Relaxed structures: PdNi3Ga3Al

One point defect at a time was put into PdNi3Ga3Al: Al vacancy; Pd-on-Al antisite. The perfect cell has 32 atoms. Its lattice was held, and the atoms relaxed.

PdNi3Ga3Al (R3), relaxed in r2SCAN:
{"group": "R3", "cell": {"a": 6.593, "c": 8.181}, "sites": [["Al", "3a", 0, 0, 0.2195], ["Ga", "9b", 0.101, 0.4009, 0.4393], ["Ni", "9b", 0.0248, 0.7639, 0.9999], ["Pd", "3a", 0, 0, 0.5225]]}

PdNi3Ga3Al (R3), relaxed in PBEsol:
{"group": "R3", "cell": {"a": 6.578, "c": 8.16}, "sites": [["Al", "3a", 0, 0, 0.2194], ["Ga", "9b", 0.1015, 0.4011, 0.4392], ["Ni", "9b", 0.0251, 0.7635, 0.9999], ["Pd", "3a", 0, 0, 0.5226]]}

PdNi3Ga3Al (R3), relaxed in r2SCAN+rVV10:
{"group": "R3", "cell": {"a": 6.57, "c": 8.157}, "sites": [["Al", "3a", 0, 0, 0.2196], ["Ga", "9b", 0.101, 0.4011, 0.4392], ["Ni", "9b", 0.0251, 0.764, 0.9998], ["Pd", "3a", 0, 0, 0.5228]]}

A neutral Al vacancy in PdNi3Ga3Al (R3), 32-atom cell, relaxed in r2SCAN:
{"group": "R3", "cell": {"a": 13.186, "c": 8.181}, "sites": [["Al", "9b", 0.0015, 0.5016, 0.7803], ["Ga", "9b", 0.0488, 0.85, 0.5627], ["Ga", "9b", 0.053, 0.3527, 0.5599], ["Ga", "9b", 0.1324, 0.1157, 0.2292], ["Ga", "9b", 0.1572, 0.7003, 0.5548], ["Ni", "9b", 0.0126, 0.6311, 0.0009], ["Ni", "9b", 0.015, 0.1315, 0.0051], ["Ni", "9b", 0.0352, 0.215, 0.337], ["Ni", "9b", 0.1771, 0.4624, 0.3266], ["Pd", "3a", 0, 0, 0.4821], ["Pd", "9b", 0.0003, 0.5011, 0.4766]]}

A neutral Al vacancy in PdNi3Ga3Al (R3), 32-atom cell, relaxed in PBEsol:
{"group": "R3", "cell": {"a": 13.155, "c": 8.16}, "sites": [["Al", "9b", 0.0017, 0.5014, 0.7806], ["Ga", "9b", 0.049, 0.8503, 0.5635], ["Ga", "9b", 0.0532, 0.3529, 0.5603], ["Ga", "9b", 0.1321, 0.1152, 0.2293], ["Ga", "9b", 0.1568, 0.7001, 0.5544], ["Ni", "9b", 0.0129, 0.6317, 0.0008], ["Ni", "9b", 0.0151, 0.131, 0.0035], ["Ni", "9b", 0.035, 0.2149, 0.3371], ["Ni", "9b", 0.1772, 0.4631, 0.3273], ["Pd", "3a", 0, 0, 0.4819], ["Pd", "9b", 0.166, 0.8323, 0.8098]]}

A neutral Al vacancy in PdNi3Ga3Al (R3), 32-atom cell, relaxed in r2SCAN+rVV10:
{"group": "R3", "cell": {"a": 13.14, "c": 8.157}, "sites": [["Al", "9b", 0.0015, 0.5014, 0.7803], ["Ga", "9b", 0.0488, 0.8497, 0.5629], ["Ga", "9b", 0.053, 0.3527, 0.5601], ["Ga", "9b", 0.1321, 0.1155, 0.2293], ["Ga", "9b", 0.157, 0.7002, 0.5546], ["Ni", "9b", 0.013, 0.6314, 0.001], ["Ni", "9b", 0.015, 0.1311, 0.0043], ["Ni", "9b", 0.0351, 0.2151, 0.3372], ["Ni", "9b", 0.1775, 0.4631, 0.3272], ["Pd", "3a", 0, 0, 0.4826], ["Pd", "9b", 0.1658, 0.8324, 0.8095]]}

A neutral Pd-on-Al antisite in PdNi3Ga3Al (R3), 32-atom cell, relaxed in r2SCAN:
{"group": "R3", "cell": {"a": 13.186, "c": 8.181}, "sites": [["Al", "9b", 0.1656, 0.8299, 0.1128], ["Ga", "9b", 0.0502, 0.8529, 0.562], ["Ga", "9b", 0.0509, 0.3495, 0.5572], ["Ga", "9b", 0.1359, 0.1187, 0.227], ["Ga", "9b", 0.1577, 0.7008, 0.5596], ["Ni", "9b", 0.0106, 0.6308, 0.0017], ["Ni", "9b", 0.0168, 0.1423, 0.0169], ["Ni", "9b", 0.0367, 0.2171, 0.3314], ["Ni", "9b", 0.1784, 0.4623, 0.3267], ["Pd", "3a", 0, 0, 0.4606], ["Pd", "3a", 0, 0, 0.7888], ["Pd", "9b", 0.0023, 0.5014, 0.4757]]}

A neutral Pd-on-Al antisite in PdNi3Ga3Al (R3), 32-atom cell, relaxed in PBEsol:
{"group": "R3", "cell": {"a": 13.155, "c": 8.16}, "sites": [["Al", "9b", 0.1656, 0.83, 0.1128], ["Ga", "9b", 0.0504, 0.8532, 0.5628], ["Ga", "9b", 0.0511, 0.3497, 0.5575], ["Ga", "9b", 0.1354, 0.1182, 0.2272], ["Ga", "9b", 0.1576, 0.7005, 0.5592], ["Ni", "9b", 0.0108, 0.6313, 0.0017], ["Ni", "9b", 0.0169, 0.1421, 0.016], ["Ni", "9b", 0.0365, 0.2169, 0.3313], ["Ni", "9b", 0.1784, 0.4626, 0.3271], ["Pd", "3a", 0, 0, 0.4611], ["Pd", "3a", 0, 0, 0.7884], ["Pd", "9b", 0.0017, 0.5012, 0.4754]]}

A neutral Pd-on-Al antisite in PdNi3Ga3Al (R3), 32-atom cell, relaxed in r2SCAN+rVV10:
{"group": "R3", "cell": {"a": 13.14, "c": 8.157}, "sites": [["Al", "9b", 0.1657, 0.8299, 0.1127], ["Ga", "9b", 0.0502, 0.8528, 0.562], ["Ga", "9b", 0.0509, 0.3494, 0.5573], ["Ga", "9b", 0.1358, 0.1186, 0.227], ["Ga", "9b", 0.1575, 0.7008, 0.5597], ["Ni", "9b", 0.0108, 0.631, 0.0018], ["Ni", "9b", 0.0169, 0.1422, 0.0166], ["Ni", "9b", 0.0366, 0.2172, 0.3314], ["Ni", "9b", 0.1787, 0.4626, 0.3271], ["Pd", "3a", 0, 0, 0.4607], ["Pd", "3a", 0, 0, 0.7886], ["Pd", "9b", 0.0022, 0.5013, 0.4754]]}
